Relaxed structures: Ibam SiS2(010) on Pnma PbBi2S4(001)

3 cells of SiS2(010) on 2 of PbBi2S4(001), with [101] along [010]; the film is strained by +4.0% and −0.3% in the plane and −2.2% along its normal. The learned potential PET-MAD placed the film on the substrate, for up to three pairs of terminations. DFT then relaxed up to 6 Å on each side of the interface, with the rest of the substrate held and the rest of the film rigid, and the same atoms of each slab alone.

The interface (32 Bi, 16 Pb, 112 S and 24 Si atoms), relaxed in r2SCAN+rVV10:
184
Lattice="-8.1635 0 0 -4.0817 -11.7526 0 0 0 60.48" pbc="T T F"
S -7.143 -0.302 6.838
S -3.061 -0.302 6.838
S -9.183 -8.632 7.091
S -5.101 -8.632 7.091
Pb -7.14 -2.85 8.043
Pb -3.058 -2.85 8.043
Bi -9.183 -10.957 8.239
Bi -5.101 -10.957 8.239
Bi -7.138 -7.422 8.6
Bi -3.056 -7.422 8.6
S -9.186 -5.32 8.552
S -5.104 -5.32 8.552
S -5.102 -2.029 9.799
S -1.02 -2.029 9.799
S -11.227 -9.793 10.171
S -7.145 -9.793 10.171
Bi -9.181 -4.775 11.21
Bi -5.099 -4.775 11.21
S -7.141 -6.539 11.315
S -3.06 -6.539 11.315
Bi -7.144 -0.81 11.629
Bi -3.062 -0.81 11.629
Pb -9.184 -8.84 12.177
Pb -5.102 -8.84 12.177
S -7.143 -3.078 12.87
S -3.061 -3.078 12.87
S -9.184 -11.547 13.061
S -5.102 -11.547 13.061
S -9.184 -5.671 14.128
S -5.102 -5.671 14.128
S -11.225 -8.954 14.32
S -7.143 -8.954 14.32
Pb -9.184 -2.964 15.013
Pb -5.102 -2.964 15.013
Bi -7.143 -6.668 15.646
Bi -3.061 -6.668 15.646
Bi -9.184 -10.552 15.81
Bi -5.102 -10.552 15.81
S -7.143 -0.627 15.899
S -3.061 -0.627 15.899
S -7.143 -3.942 17.047
S -3.061 -3.942 17.047
S -9.184 -7.811 17.405
S -5.102 -7.811 17.405
S -9.184 -11.126 18.554
S -5.102 -11.126 18.554
Bi -7.143 -1.201 18.642
Bi -3.061 -1.201 18.642
Bi -9.184 -5.085 18.806
Bi -5.102 -5.085 18.806
Pb -7.143 -8.789 19.44
Pb -3.061 -8.789 19.44
S -5.102 -2.798 20.133
S -1.02 -2.798 20.133
S -7.143 -6.081 20.324
S -3.061 -6.081 20.324
S -7.143 -0.205 21.391
S -3.061 -0.205 21.391
S -9.184 -8.674 21.583
S -5.102 -8.674 21.583
Pb -7.143 -2.912 22.276
Pb -3.061 -2.912 22.276
Bi -9.184 -10.961 22.909
Bi -5.102 -10.961 22.909
Bi -7.143 -7.077 23.073
Bi -3.061 -7.077 23.073
S -9.184 -5.25 23.162
S -5.102 -5.25 23.162
S -5.102 -1.934 24.31
S -1.02 -1.934 24.31
S -11.225 -9.818 24.668
S -7.143 -9.818 24.668
S -7.143 -6.503 25.817
S -3.061 -6.503 25.817
Bi -9.184 -4.675 25.905
Bi -5.102 -4.675 25.905
Bi -7.143 -0.791 26.069
Bi -3.061 -0.791 26.069
Pb -9.184 -8.84 26.703
Pb -5.102 -8.84 26.703
S -7.143 -3.078 27.396
S -3.061 -3.078 27.396
S -9.184 -11.547 27.587
S -5.102 -11.547 27.587
S -9.184 -5.671 28.654
S -5.102 -5.671 28.654
S -11.225 -8.954 28.846
S -7.143 -8.954 28.846
Pb -9.184 -2.964 29.539
Pb -5.102 -2.964 29.539
Bi -7.139 -6.685 30.097
Bi -3.064 -6.682 30.093
S -7.139 -0.646 30.383
S -3.047 -0.648 30.372
Bi -9.168 -10.61 30.482
Bi -5.092 -10.607 30.489
S -7.144 -3.906 31.514
S -3.104 -3.906 31.508
S -9.177 -7.925 31.935
S -5.112 -7.908 31.945
Bi -7.124 -1.486 33.074
Bi -3.048 -1.49 33.063
S -9.141 -11.159 33.172
S -5.076 -11.167 33.182
Bi -9.189 -5.074 33.389
Bi -5.102 -5.06 33.432
Pb -3.056 -8.728 33.733
Pb -7.157 -8.703 33.777
S -0.984 -2.739 34.498
S -5.062 -2.728 34.551
S -3.075 -6.159 34.829
S -7.208 -6.1 34.844
S -9.263 -8.623 37.047
S -5.873 -0.406 37.112
S -5.626 -8.312 37.261
S -1.333 -0.677 37.347
S -5.325 -4.612 37.399
S -1.648 -4.344 37.413
Si -9.611 -10.383 38.246
Si -7.502 -8.474 38.284
Si -5.488 -6.476 38.403
Si -7.624 -0.52 38.358
Si -3.485 -4.494 38.487
Si -1.477 -2.505 38.475
S -11.399 -10.433 39.42
S -7.804 -10.277 39.393
S -7.355 -6.69 39.441
S -3.676 -6.363 39.538
S -7.775 -2.307 39.522
S -3.302 -2.659 39.593
S -5.319 -8.551 41.95
S -9.815 -8.272 41.95
S -9.401 -4.634 41.95
S -5.734 -4.354 41.95
S -5.319 -0.716 41.95
S -1.652 -0.437 41.95
Si -3.486 -8.409 43.048
Si -7.568 -4.492 43.048
Si -3.486 -0.574 43.048
Si -5.525 -10.372 43.059
Si -9.607 -6.454 43.059
Si -5.525 -2.537 43.059
S -7.359 -10.508 44.157
S -3.69 -10.229 44.155
S -3.277 -6.591 44.157
S -7.771 -6.311 44.155
S -7.359 -2.673 44.157
S -3.69 -2.394 44.155
S -9.401 -8.551 46.591
S -5.734 -8.272 46.591
S -5.319 -4.634 46.591
S -1.652 -4.354 46.591
S -1.237 -0.716 46.591
S -5.734 -0.437 46.591
Si -9.607 -10.372 47.7
Si -7.568 -8.409 47.689
Si -5.525 -6.454 47.7
Si -3.486 -4.492 47.689
Si -1.444 -2.537 47.7
Si -7.568 -0.574 47.689
S -11.441 -10.508 48.799
S -7.771 -10.229 48.796
S -7.359 -6.591 48.799
S -3.69 -6.311 48.796
S -3.277 -2.673 48.799
S -7.771 -2.394 48.796
S -5.304 -8.561 51.321
S -9.828 -8.265 51.323
S -9.386 -4.644 51.321
S -5.746 -4.348 51.323
S -5.304 -0.726 51.321
S -1.665 -0.43 51.323
Si -5.527 -10.372 52.444
Si -3.487 -8.412 52.443
Si -9.608 -6.454 52.444
Si -7.569 -4.494 52.443
Si -5.527 -2.537 52.444
Si -3.487 -0.577 52.443
S -7.337 -10.527 53.578
S -3.715 -10.215 53.578
S -3.256 -6.609 53.578
S -7.796 -6.297 53.578
S -7.337 -2.691 53.578
S -3.715 -2.38 53.578

The strained slab of Ibam SiS2(010) alone (48 S and 24 Si atoms), relaxed in r2SCAN+rVV10:
72
Lattice="-8.1635 0 0 -4.0817 -11.7526 0 0 0 30.24" pbc="T T F"
S -9.378 -8.557 6.918
S -5.754 -8.246 6.917
S -5.296 -4.64 6.918
S -1.672 -4.329 6.916
S -1.214 -0.722 6.917
S -5.755 -0.41 6.917
Si -3.484 -4.487 8.05
Si -9.608 -10.361 8.052
Si -7.566 -8.403 8.05
Si -5.527 -6.443 8.052
Si -1.444 -2.526 8.051
Si -7.566 -0.568 8.051
S -11.426 -10.509 9.174
S -7.786 -10.215 9.172
S -7.344 -6.593 9.174
S -3.704 -6.298 9.172
S -3.263 -2.676 9.173
S -7.786 -2.38 9.171
S -5.316 -8.541 11.696
S -9.812 -8.262 11.695
S -9.398 -4.624 11.696
S -5.731 -4.344 11.695
S -5.316 -0.706 11.696
S -1.649 -0.427 11.695
Si -5.522 -10.362 12.805
Si -3.483 -8.399 12.793
Si -9.604 -6.444 12.805
Si -7.565 -4.482 12.793
Si -5.522 -2.527 12.805
Si -3.483 -0.564 12.793
S -7.356 -10.498 13.903
S -3.687 -10.219 13.901
S -3.274 -6.581 13.903
S -7.768 -6.301 13.901
S -7.356 -2.663 13.903
S -3.687 -2.384 13.901
S -9.398 -8.541 16.337
S -5.731 -8.262 16.336
S -5.316 -4.624 16.337
S -1.649 -4.344 16.336
S -1.234 -0.706 16.337
S -5.731 -0.427 16.336
Si -9.604 -10.362 17.446
Si -7.565 -8.399 17.435
Si -5.522 -6.444 17.446
Si -3.483 -4.482 17.435
Si -1.44 -2.527 17.446
Si -7.565 -0.564 17.435
S -11.438 -10.498 18.544
S -7.769 -10.219 18.542
S -7.356 -6.581 18.544
S -3.687 -6.301 18.542
S -3.274 -2.663 18.544
S -7.769 -2.384 18.542
S -5.301 -8.551 21.067
S -9.825 -8.255 21.069
S -9.383 -4.633 21.067
S -5.743 -4.338 21.069
S -5.301 -0.716 21.067
S -1.662 -0.42 21.069
Si -5.524 -10.362 22.19
Si -3.484 -8.402 22.189
Si -9.605 -6.444 22.19
Si -7.566 -4.484 22.189
Si -5.524 -2.527 22.19
Si -3.484 -0.567 22.189
S -7.334 -10.517 23.324
S -3.712 -10.205 23.324
S -3.253 -6.599 23.324
S -7.793 -6.287 23.324
S -7.334 -2.681 23.324
S -3.712 -2.37 23.324
